Relaxed structures from a DFT study of interstitial N at the 1/2⟨110⟩ edge dislocation in Cu (Fm-3m)

They can include metastable forms and reference structures, such as a clean host or a free molecule. Learned potentials proposed many of the starting structures, and made any amorphous part.

The defect in the dipole's cell (Cu744N), relaxed in PBEsol with the first 494 atoms held:
745
Lattice="39.2928 0 0 0.0652 24.6673 2.1821 0 0 8.7284" pbc="T T T"
Cu 5.089 1.185 0.643
Cu 7.713 1.241 0.63
Cu 12.999 1.242 0.629
Cu 15.63 1.194 0.639
Cu 10.354 1.254 0.627
Cu 18.799 7.198 0.646
Cu 20.872 0.974 0.684
Cu 18.251 1.096 0.66
Cu 4.413 7.314 0.707
Cu 16.393 7.328 0.745
Cu 6.801 7.376 0.841
Cu 14.007 7.36 0.882
Cu 9.194 7.347 0.952
Cu 11.606 7.337 0.968
Cu 11.69 3.262 1.247
Cu 19.637 3.057 1.338
Cu 3.714 3.163 1.313
Cu 6.355 3.248 1.277
Cu 14.358 3.248 1.267
Cu 17.007 3.177 1.303
Cu 9.016 3.266 1.251
Cu 25.071 9.005 1.345
Cu 27.552 8.967 1.328
Cu 30.038 8.955 1.322
Cu 32.524 8.962 1.328
Cu 35.009 8.998 1.342
Cu 22.25 2.94 1.364
Cu 22.6 9.085 1.366
Cu 37.483 9.075 1.36
Cu 0.648 9.191 1.385
Cu 20.147 9.207 1.397
Cu 3.089 9.328 1.43
Cu 17.708 9.346 1.448
Cu 25.18 15.216 1.362
Cu 22.742 15.31 1.433
Cu 5.526 9.432 1.498
Cu 15.269 9.433 1.52
Cu 20.303 15.45 1.482
Cu 2.964 15.559 1.514
Cu 5.437 15.64 1.531
Cu 15.375 15.643 1.532
Cu 17.848 15.568 1.511
Cu 7.921 15.679 1.546
Cu 12.893 15.679 1.548
Cu 10.399 9.442 1.607
Cu 12.832 9.444 1.587
Cu 7.966 9.455 1.571
Cu 10.407 15.689 1.554
Cu 10.356 5.27 1.825
Cu 13.034 5.269 1.841
Cu 4.961 5.233 1.935
Cu 15.742 5.24 1.909
Cu 7.671 5.276 1.856
Cu 21.044 5.02 2.031
Cu 2.3 5.124 2.001
Cu 18.425 5.138 1.986
Cu 23.625 4.925 2.056
Cu 28.811 11.034 2.053
Cu 31.277 11.031 2.054
Cu 33.744 11.046 2.075
Cu 23.883 11.112 2.106
Cu 26.346 11.054 2.075
Cu 36.209 11.102 2.103
Cu 21.429 11.22 2.137
Cu 38.665 11.208 2.132
Cu 1.818 11.341 2.164
Cu 18.982 11.357 2.171
Cu 4.266 11.46 2.203
Cu 6.72 11.522 2.248
Cu 16.533 11.468 2.212
Cu 21.652 17.459 2.234
Cu 22.181 23.559 2.213
Cu 19.561 23.681 2.189
Cu 3.9 23.779 2.171
Cu 16.947 23.789 2.17
Cu 6.506 23.856 2.16
Cu 9.114 23.892 2.158
Cu 11.727 23.894 2.159
Cu 14.338 23.862 2.16
Cu 9.175 11.532 2.286
Cu 11.625 11.528 2.291
Cu 14.078 11.518 2.26
Cu 19.193 17.585 2.266
Cu 4.123 17.67 2.273
Cu 6.636 17.729 2.274
Cu 14.188 17.732 2.275
Cu 16.699 17.677 2.273
Cu 9.154 17.755 2.276
Cu 11.671 17.755 2.277
Cu 3.779 1.138 2.835
Cu 6.399 1.22 2.817
Cu 14.316 1.224 2.814
Cu 16.941 1.15 2.831
Cu 9.031 1.251 2.81
Cu 11.678 1.251 2.809
Cu 24.998 6.94 2.784
Cu 27.512 6.899 2.781
Cu 22.495 7.017 2.787
Cu 37.572 7.008 2.784
Cu 0.765 7.115 2.794
Cu 20.02 7.13 2.805
Cu 3.209 7.248 2.841
Cu 25.143 13.148 2.826
Cu 27.597 13.119 2.782
Cu 22.18 0.915 2.877
Cu 19.562 1.036 2.854
Cu 17.591 7.269 2.869
Cu 22.69 13.235 2.871
Cu 37.408 13.226 2.871
Cu 0.561 13.357 2.907
Cu 20.244 13.369 2.907
Cu 3.01 13.484 2.937
Cu 17.794 13.494 2.938
Cu 5.608 7.36 2.953
Cu 15.2 7.36 2.996
Cu 5.47 13.57 2.965
Cu 7.936 13.607 2.993
Cu 10.403 13.612 3.007
Cu 12.869 13.604 2.997
Cu 15.334 13.572 2.97
Cu 20.692 19.578 3.042
Cu 18.099 19.684 3.009
Cu 5.306 19.753 2.991
Cu 7.864 19.8 2.985
Cu 10.417 19.815 2.985
Cu 12.971 19.803 2.987
Cu 15.529 19.76 2.993
Cu 12.81 7.347 3.118
Cu 7.995 7.365 3.088
Cu 10.399 7.336 3.155
Cu 7.683 3.263 3.444
Cu 10.353 3.264 3.428
Cu 13.026 3.259 3.437
Cu 20.946 2.996 3.534
Cu 2.4 3.104 3.512
Cu 18.324 3.12 3.504
Cu 5.032 3.214 3.477
Cu 15.685 3.222 3.467
Cu 23.833 9.04 3.537
Cu 26.311 8.982 3.518
Cu 28.795 8.958 3.506
Cu 31.281 8.956 3.506
Cu 33.767 8.975 3.517
Cu 36.248 9.031 3.533
Cu 23.549 2.892 3.555
Cu 21.371 9.142 3.562
Cu 38.715 9.129 3.553
Cu 1.87 9.259 3.587
Cu 18.926 9.278 3.602
Cu 4.307 9.389 3.643
Cu 23.96 15.253 3.582
Cu 21.523 15.38 3.643
Cu 14.05 9.445 3.74
Cu 16.489 9.4 3.664
Cu 6.747 9.452 3.719
Cu 1.733 15.503 3.684
Cu 19.077 15.513 3.68
Cu 4.199 15.605 3.705
Cu 16.613 15.611 3.704
Cu 6.678 15.664 3.721
Cu 9.164 15.687 3.733
Cu 11.65 15.686 3.735
Cu 14.135 15.665 3.723
Cu 22.108 21.536 3.732
Cu 19.487 21.659 3.703
Cu 3.956 21.751 3.683
Cu 6.545 21.821 3.673
Cu 14.296 21.827 3.674
Cu 16.885 21.76 3.683
Cu 9.128 21.856 3.671
Cu 11.711 21.858 3.672
Cu 9.183 9.448 3.778
Cu 11.615 9.441 3.786
Cu 9.018 5.274 4.016
Cu 11.693 5.269 4.009
Cu 17.093 5.196 4.133
Cu 6.315 5.265 4.074
Cu 14.385 5.262 4.051
Cu 24.909 4.889 4.246
Cu 22.338 4.968 4.228
Cu 0.993 5.065 4.204
Cu 19.741 5.077 4.194
Cu 3.622 5.183 4.154
Cu 27.579 11.041 4.244
Cu 30.044 11.031 4.232
Cu 32.511 11.035 4.245
Cu 25.114 11.077 4.273
Cu 34.978 11.068 4.271
Cu 37.438 11.149 4.3
Cu 22.654 11.16 4.304
Cu 0.595 11.273 4.329
Cu 20.205 11.288 4.336
Cu 5.203 23.822 4.347
Cu 15.642 23.831 4.346
Cu 7.809 23.879 4.34
Cu 10.42 23.897 4.341
Cu 13.033 23.882 4.341
Cu 3.041 11.406 4.365
Cu 17.758 11.419 4.373
Cu 5.492 11.499 4.407
Cu 15.305 11.501 4.418
Cu 22.862 17.388 4.38
Cu 20.428 17.526 4.438
Cu 20.87 23.62 4.383
Cu 18.253 23.739 4.361
Cu 7.948 11.531 4.452
Cu 10.4 11.53 4.475
Cu 12.851 11.526 4.461
Cu 2.872 17.626 4.455
Cu 17.949 17.636 4.453
Cu 5.379 17.704 4.455
Cu 7.895 17.745 4.457
Cu 12.93 17.747 4.459
Cu 15.445 17.709 4.456
Cu 10.413 17.758 4.459
Cu 20.872 0.974 5.048
Cu 18.251 1.096 5.024
Cu 5.089 1.185 5.007
Cu 7.713 1.241 4.994
Cu 12.999 1.242 4.993
Cu 15.63 1.194 5.003
Cu 10.354 1.254 4.991
Cu 26.254 6.915 4.964
Cu 23.744 6.974 4.967
Cu 21.253 7.069 4.975
Cu 38.819 7.058 4.969
Cu 1.993 7.179 4.992
Cu 18.799 7.198 5.011
Cu 26.37 13.128 4.984
Cu 23.916 13.183 5.031
Cu 4.413 7.314 5.071
Cu 16.393 7.328 5.109
Cu 21.467 13.3 5.072
Cu 38.631 13.289 5.072
Cu 1.784 13.423 5.105
Cu 19.02 13.436 5.105
Cu 4.239 13.533 5.133
Cu 16.565 13.54 5.136
Cu 6.801 7.376 5.206
Cu 14.007 7.36 5.246
Cu 6.703 13.594 5.162
Cu 9.17 13.612 5.185
Cu 11.636 13.61 5.187
Cu 14.101 13.593 5.167
Cu 22.005 19.517 5.248
Cu 19.391 19.634 5.205
Cu 4.023 19.717 5.18
Cu 16.812 19.727 5.182
Cu 6.586 19.781 5.169
Cu 9.141 19.811 5.166
Cu 11.694 19.812 5.167
Cu 14.249 19.785 5.171
Cu 9.194 7.347 5.316
Cu 11.606 7.337 5.332
Cu 6.355 3.248 5.641
Cu 14.358 3.248 5.632
Cu 9.016 3.266 5.615
Cu 11.69 3.262 5.612
Cu 22.25 2.94 5.728
Cu 19.637 3.057 5.702
Cu 3.714 3.163 5.677
Cu 17.007 3.177 5.668
Cu 25.071 9.005 5.709
Cu 27.552 8.967 5.693
Cu 30.038 8.955 5.686
Cu 32.524 8.962 5.692
Cu 35.009 8.998 5.707
Cu 22.6 9.085 5.73
Cu 37.483 9.075 5.724
Cu 25.18 15.216 5.727
Cu 0.648 9.191 5.75
Cu 20.147 9.207 5.761
Cu 3.089 9.328 5.794
Cu 17.708 9.346 5.812
Cu 22.742 15.31 5.798
Cu 20.303 15.45 5.846
Cu 5.526 9.432 5.862
Cu 15.269 9.433 5.884
Cu 7.966 9.455 5.936
Cu 2.964 15.559 5.878
Cu 5.437 15.64 5.896
Cu 15.375 15.643 5.896
Cu 17.848 15.568 5.875
Cu 7.921 15.679 5.91
Cu 10.407 15.689 5.918
Cu 12.893 15.679 5.912
Cu 20.795 21.598 5.898
Cu 18.184 21.713 5.874
Cu 5.251 21.791 5.859
Cu 7.837 21.843 5.854
Cu 13.003 21.847 5.855
Cu 15.589 21.798 5.86
Cu 10.42 21.861 5.854
Cu 10.399 9.442 5.971
Cu 12.832 9.444 5.951
Cu 7.671 5.276 6.22
Cu 10.356 5.27 6.189
Cu 13.034 5.268 6.205
Cu 18.425 5.138 6.35
Cu 4.961 5.233 6.299
Cu 15.742 5.24 6.273
Cu 23.625 4.925 6.421
Cu 21.044 5.02 6.395
Cu 2.3 5.124 6.365
Cu 28.811 11.034 6.417
Cu 31.277 11.031 6.418
Cu 33.744 11.046 6.439
Cu 26.346 11.054 6.439
Cu 23.883 11.112 6.471
Cu 36.209 11.102 6.468
Cu 21.429 11.22 6.501
Cu 38.665 11.208 6.496
Cu 1.818 11.341 6.528
Cu 18.982 11.357 6.535
Cu 3.9 23.779 6.536
Cu 16.947 23.789 6.534
Cu 6.506 23.856 6.524
Cu 9.114 23.892 6.523
Cu 11.727 23.894 6.523
Cu 14.338 23.862 6.525
Cu 4.266 11.46 6.567
Cu 6.72 11.522 6.612
Cu 9.175 11.532 6.65
Cu 14.078 11.518 6.624
Cu 16.533 11.468 6.577
Cu 21.652 17.459 6.599
Cu 19.193 17.585 6.631
Cu 4.123 17.67 6.637
Cu 6.636 17.729 6.638
Cu 14.188 17.732 6.639
Cu 16.699 17.677 6.637
Cu 9.154 17.755 6.641
Cu 11.671 17.755 6.642
Cu 22.181 23.559 6.577
Cu 19.561 23.681 6.553
Cu 11.625 11.528 6.655
Cu 24.998 6.94 7.148
Cu 27.512 6.899 7.145
Cu 37.572 7.008 7.148
Cu 27.597 13.119 7.146
Cu 22.18 0.915 7.241
Cu 19.562 1.036 7.218
Cu 3.779 1.138 7.199
Cu 6.399 1.22 7.181
Cu 14.316 1.224 7.178
Cu 16.941 1.15 7.195
Cu 9.031 1.251 7.173
Cu 11.678 1.251 7.173
Cu 22.495 7.017 7.151
Cu 0.765 7.115 7.157
Cu 20.02 7.13 7.168
Cu 3.209 7.248 7.204
Cu 17.591 7.269 7.233
Cu 25.143 13.148 7.19
Cu 22.69 13.235 7.235
Cu 37.408 13.226 7.235
Cu 5.608 7.36 7.316
Cu 0.561 13.357 7.271
Cu 20.244 13.369 7.271
Cu 3.01 13.484 7.302
Cu 17.794 13.494 7.303
Cu 5.47 13.57 7.33
Cu 15.334 13.572 7.334
Cu 7.864 19.8 7.349
Cu 10.417 19.815 7.349
Cu 15.2 7.36 7.36
Cu 7.936 13.607 7.357
Cu 10.403 13.612 7.371
Cu 12.869 13.604 7.362
Cu 20.692 19.578 7.406
Cu 18.099 19.684 7.374
Cu 5.306 19.753 7.355
Cu 12.971 19.803 7.351
Cu 15.529 19.76 7.357
Cu 10.399 7.336 7.519
Cu 12.809 7.347 7.482
Cu 7.995 7.365 7.452
Cu 5.032 3.214 7.841
Cu 15.685 3.222 7.83
Cu 7.683 3.263 7.808
Cu 10.353 3.264 7.792
Cu 13.026 3.259 7.801
Cu 23.549 2.892 7.919
Cu 20.946 2.996 7.898
Cu 2.4 3.104 7.875
Cu 18.324 3.12 7.868
Cu 23.833 9.04 7.901
Cu 26.311 8.982 7.882
Cu 28.795 8.958 7.869
Cu 31.281 8.956 7.869
Cu 33.767 8.975 7.881
Cu 36.248 9.031 7.896
Cu 21.371 9.142 7.926
Cu 38.715 9.129 7.917
Cu 23.96 15.253 7.947
Cu 1.87 9.259 7.951
Cu 18.926 9.278 7.965
Cu 4.307 9.389 8.007
Cu 16.489 9.4 8.028
Cu 21.523 15.379 8.007
Cu 1.733 15.503 8.049
Cu 19.077 15.513 8.045
Cu 3.956 21.751 8.048
Cu 6.545 21.821 8.037
Cu 14.296 21.827 8.038
Cu 16.885 21.76 8.048
Cu 9.128 21.856 8.036
Cu 11.711 21.858 8.036
Cu 9.183 9.448 8.142
Cu 14.05 9.445 8.104
Cu 6.747 9.452 8.083
Cu 4.199 15.605 8.07
Cu 16.613 15.611 8.069
Cu 6.678 15.664 8.086
Cu 9.164 15.687 8.098
Cu 11.65 15.686 8.099
Cu 14.135 15.665 8.088
Cu 22.108 21.536 8.097
Cu 19.487 21.659 8.067
Cu 11.615 9.441 8.15
Cu 6.315 5.265 8.438
Cu 9.018 5.274 8.38
Cu 11.693 5.269 8.373
Cu 14.385 5.262 8.414
Cu 3.622 5.183 8.518
Cu 17.093 5.196 8.497
Cu 24.909 4.889 8.609
Cu 22.338 4.968 8.592
Cu 0.993 5.065 8.568
Cu 19.741 5.077 8.558
Cu 27.579 11.041 8.608
Cu 30.044 11.031 8.596
Cu 32.511 11.035 8.608
Cu 25.114 11.077 8.637
Cu 34.978 11.068 8.635
Cu 37.438 11.149 8.663
Cu 22.654 11.16 8.668
Cu 0.595 11.273 8.693
Cu 20.205 11.288 8.699
Cu 3.041 11.406 8.729
Cu 17.758 11.419 8.737
Cu 22.862 17.388 8.744
Cu 20.87 23.62 8.748
Cu 18.253 23.739 8.725
Cu 5.203 23.822 8.711
Cu 15.642 23.831 8.711
Cu 7.809 23.879 8.705
Cu 10.42 23.897 8.706
Cu 13.033 23.882 8.706
Cu 5.492 11.499 8.771
Cu 7.948 11.531 8.816
Cu 10.4 11.53 8.839
Cu 12.851 11.526 8.825
Cu 15.305 11.501 8.782
Cu 20.428 17.526 8.803
Cu 2.872 17.626 8.82
Cu 17.949 17.636 8.818
Cu 5.379 17.704 8.82
Cu 7.895 17.745 8.822
Cu 12.93 17.747 8.823
Cu 15.445 17.709 8.821
Cu 10.413 17.758 8.824
Cu 26.254 6.915 9.328
Cu 23.744 6.974 9.331
Cu 21.253 7.069 9.338
Cu 38.819 7.058 9.332
Cu 26.37 13.128 9.349
Cu 1.993 7.179 9.356
Cu 23.916 13.183 9.396
Cu 21.467 13.3 9.436
Cu 38.631 13.289 9.437
Cu 1.784 13.423 9.47
Cu 19.02 13.436 9.47
Cu 4.239 13.533 9.498
Cu 16.565 13.54 9.501
Cu 6.703 13.594 9.527
Cu 9.17 13.612 9.549
Cu 14.101 13.593 9.532
Cu 4.023 19.717 9.545
Cu 16.812 19.727 9.546
Cu 6.586 19.781 9.534
Cu 9.141 19.811 9.531
Cu 11.694 19.812 9.532
Cu 14.249 19.785 9.536
Cu 11.636 13.61 9.552
Cu 22.005 19.517 9.613
Cu 19.391 19.634 9.57
Cu 18.184 21.713 10.239
Cu 5.251 21.791 10.224
Cu 7.837 21.843 10.218
Cu 13.003 21.847 10.22
Cu 15.589 21.798 10.224
Cu 10.42 21.861 10.219
Cu 20.795 21.598 10.263
Cu 26.087 0.791 0.716
Cu 28.688 0.765 0.714
Cu 31.294 0.779 0.721
Cu 33.951 0.812 0.719
Cu 23.484 0.865 0.705
Cu 36.551 0.868 0.701
Cu 39.154 0.967 0.688
Cu 2.473 1.084 0.665
Cu 1.093 3.046 1.344
Cu 27.426 2.806 1.385
Cu 30.006 2.798 1.383
Cu 32.599 2.809 1.378
Cu 24.843 2.854 1.379
Cu 35.193 2.861 1.379
Cu 37.782 2.937 1.368
Cu 34.922 15.197 1.376
Cu 37.362 15.3 1.442
Cu 0.508 15.44 1.487
Cu 28.844 17.291 1.919
Cu 31.259 17.304 1.918
Cu 38.991 5.012 2.039
Cu 26.448 17.274 2.013
Cu 33.654 17.263 2.029
Cu 28.742 4.838 2.071
Cu 31.297 4.837 2.069
Cu 26.187 4.864 2.068
Cu 33.853 4.865 2.067
Cu 36.416 4.924 2.06
Cu 24.062 17.326 2.146
Cu 36.042 17.305 2.171
Cu 38.457 17.451 2.245
Cu 27.413 23.408 2.244
Cu 24.795 23.46 2.233
Cu 35.388 23.469 2.246
Cu 37.981 23.554 2.21
Cu 1.296 23.672 2.189
Cu 1.628 17.575 2.269
Cu 30.027 23.409 2.264
Cu 32.715 23.472 2.363
Cu 30.03 6.889 2.778
Cu 32.547 6.897 2.781
Cu 35.064 6.937 2.782
Cu 30.05 13.114 2.765
Cu 32.5 13.112 2.786
Cu 34.955 13.136 2.831
Cu 24.786 0.823 2.894
Cu 27.388 0.77 2.9
Cu 29.992 0.756 2.893
Cu 32.625 0.757 2.876
Cu 35.251 0.825 2.888
Cu 37.85 0.911 2.879
Cu 1.165 1.025 2.859
Cu 0.164 19.566 3.03
Cu 2.743 19.673 3.005
Cu 36.836 19.444 3.077
Cu 23.325 19.458 3.095
Cu 26.015 19.381 3.171
Cu 28.702 19.365 3.224
Cu 31.391 19.367 3.248
Cu 34.112 19.366 3.192
Cu 39.082 2.988 3.539
Cu 26.399 15.197 3.507
Cu 28.835 15.194 3.459
Cu 31.269 15.201 3.46
Cu 33.702 15.19 3.518
Cu 26.136 2.825 3.566
Cu 28.72 2.792 3.567
Cu 31.307 2.784 3.555
Cu 33.891 2.816 3.554
Cu 36.484 2.89 3.556
Cu 36.144 15.238 3.596
Cu 38.58 15.372 3.65
Cu 38.057 21.528 3.724
Cu 1.368 21.649 3.701
Cu 24.732 21.43 3.767
Cu 27.374 21.383 3.797
Cu 30.029 21.374 3.814
Cu 32.745 21.373 3.832
Cu 35.439 21.415 3.76
Cu 27.644 17.282 4.137
Cu 30.05 17.301 4.083
Cu 32.46 17.294 4.147
Cu 30.023 4.83 4.25
Cu 35.131 4.886 4.244
Cu 37.7 4.963 4.233
Cu 27.467 4.845 4.252
Cu 32.574 4.839 4.25
Cu 25.256 17.287 4.263
Cu 34.846 17.268 4.284
Cu 37.242 17.382 4.398
Cu 0.391 17.515 4.444
Cu 26.1 23.427 4.423
Cu 28.723 23.398 4.43
Cu 31.362 23.396 4.445
Cu 34.07 23.424 4.438
Cu 23.487 23.505 4.406
Cu 36.68 23.501 4.404
Cu 39.287 23.613 4.382
Cu 2.6 23.729 4.362
Cu 2.473 1.085 5.03
Cu 28.771 6.89 4.961
Cu 31.289 6.889 4.96
Cu 33.805 6.912 4.963
Cu 36.319 6.967 4.965
Cu 28.822 13.11 4.951
Cu 31.273 13.108 4.951
Cu 33.728 13.116 4.987
Cu 36.184 13.17 5.034
Cu 26.089 0.79 5.08
Cu 28.694 0.756 5.078
Cu 31.314 0.75 5.058
Cu 33.933 0.785 5.057
Cu 23.484 0.865 5.069
Cu 36.546 0.861 5.066
Cu 39.152 0.967 5.052
Cu 38.159 19.506 5.229
Cu 1.457 19.622 5.198
Cu 24.665 19.411 5.314
Cu 35.515 19.389 5.294
Cu 27.361 19.368 5.383
Cu 30.031 19.359 5.416
Cu 32.747 19.371 5.425
Cu 30.048 15.19 5.632
Cu 27.431 2.802 5.749
Cu 30.016 2.787 5.741
Cu 32.599 2.798 5.741
Cu 24.844 2.853 5.744
Cu 35.184 2.852 5.736
Cu 37.778 2.934 5.731
Cu 1.091 3.045 5.709
Cu 27.617 15.192 5.659
Cu 32.482 15.178 5.661
Cu 34.924 15.195 5.739
Cu 37.361 15.303 5.807
Cu 0.508 15.44 5.852
Cu 34.129 21.375 5.923
Cu 23.418 21.479 5.932
Cu 36.754 21.468 5.917
Cu 0.069 21.59 5.894
Cu 2.664 21.703 5.874
Cu 26.051 21.398 5.966
Cu 28.7 21.376 5.982
Cu 31.363 21.367 5.956
Cu 28.843 17.289 6.281
Cu 31.252 17.281 6.274
Cu 28.745 4.836 6.434
Cu 31.298 4.835 6.432
Cu 26.189 4.863 6.432
Cu 33.852 4.862 6.43
Cu 36.413 4.922 6.422
Cu 38.989 5.011 6.402
Cu 33.646 17.244 6.384
Cu 26.449 17.277 6.377
Cu 24.063 17.326 6.51
Cu 36.034 17.313 6.533
Cu 38.455 17.452 6.609
Cu 1.628 17.574 6.634
Cu 27.41 23.407 6.608
Cu 30.041 23.391 6.6
Cu 32.721 23.392 6.562
Cu 24.792 23.46 6.599
Cu 35.378 23.454 6.585
Cu 37.985 23.554 6.573
Cu 1.299 23.672 6.555
Cu 30.03 6.888 7.142
Cu 32.547 6.897 7.144
Cu 35.063 6.937 7.146
Cu 30.048 13.11 7.129
Cu 32.5 13.107 7.149
Cu 35.245 0.828 7.25
Cu 37.852 0.912 7.242
Cu 1.167 1.026 7.223
Cu 34.956 13.134 7.194
Cu 24.785 0.823 7.258
Cu 27.387 0.77 7.262
Cu 29.997 0.76 7.254
Cu 32.623 0.785 7.256
Cu 36.851 19.439 7.44
Cu 0.167 19.566 7.394
Cu 2.744 19.673 7.37
Cu 34.183 19.331 7.509
Cu 26.014 19.381 7.536
Cu 23.326 19.458 7.459
Cu 31.354 19.334 7.587
Cu 28.693 19.357 7.587
Cu 28.834 15.192 7.822
Cu 31.266 15.189 7.822
Cu 26.136 2.825 7.929
Cu 28.719 2.795 7.928
Cu 31.303 2.794 7.925
Cu 33.894 2.826 7.924
Cu 36.484 2.892 7.918
Cu 39.081 2.988 7.903
Cu 26.399 15.197 7.872
Cu 33.702 15.179 7.881
Cu 36.143 15.238 7.958
Cu 38.58 15.372 8.014
Cu 32.77 21.274 7.995
Cu 24.734 21.431 8.133
Cu 30.014 21.357 8.147
Cu 35.461 21.4 8.097
Cu 38.058 21.529 8.089
Cu 1.366 21.649 8.066
Cu 27.377 21.383 8.162
Cu 30.048 17.293 8.45
Cu 27.643 17.281 8.504
Cu 32.456 17.271 8.502
Cu 27.466 4.847 8.616
Cu 30.021 4.834 8.615
Cu 32.574 4.846 8.614
Cu 35.132 4.89 8.609
Cu 37.701 4.964 8.597
Cu 25.256 17.287 8.627
Cu 34.842 17.256 8.651
Cu 31.322 23.416 8.744
Cu 34.108 23.448 8.738
Cu 39.285 23.614 8.746
Cu 2.6 23.729 8.727
Cu 37.241 17.38 8.763
Cu 0.391 17.515 8.807
Cu 26.103 23.428 8.786
Cu 28.729 23.397 8.791
Cu 23.486 23.505 8.771
Cu 36.678 23.5 8.766
Cu 28.771 6.891 9.326
Cu 31.288 6.891 9.325
Cu 33.806 6.914 9.328
Cu 36.319 6.968 9.33
Cu 28.824 13.112 9.316
Cu 31.274 13.109 9.317
Cu 33.727 13.115 9.353
Cu 36.183 13.171 9.398
Cu 38.159 19.505 9.597
Cu 1.458 19.622 9.562
N 32.729 22.353 9.555
Cu 24.664 19.411 9.678
Cu 35.507 19.377 9.666
Cu 32.75 19.337 9.751
Cu 27.359 19.367 9.751
Cu 30.031 19.353 9.78
Cu 27.618 15.192 10.024
Cu 30.053 15.198 9.998
Cu 32.484 15.186 10.028
Cu 2.664 21.703 10.237
Cu 26.055 21.398 10.332
Cu 23.418 21.479 10.296
Cu 36.748 21.466 10.285
Cu 0.066 21.589 10.259
Cu 31.318 21.334 10.395
Cu 34.171 21.338 10.354
Cu 28.707 21.376 10.351
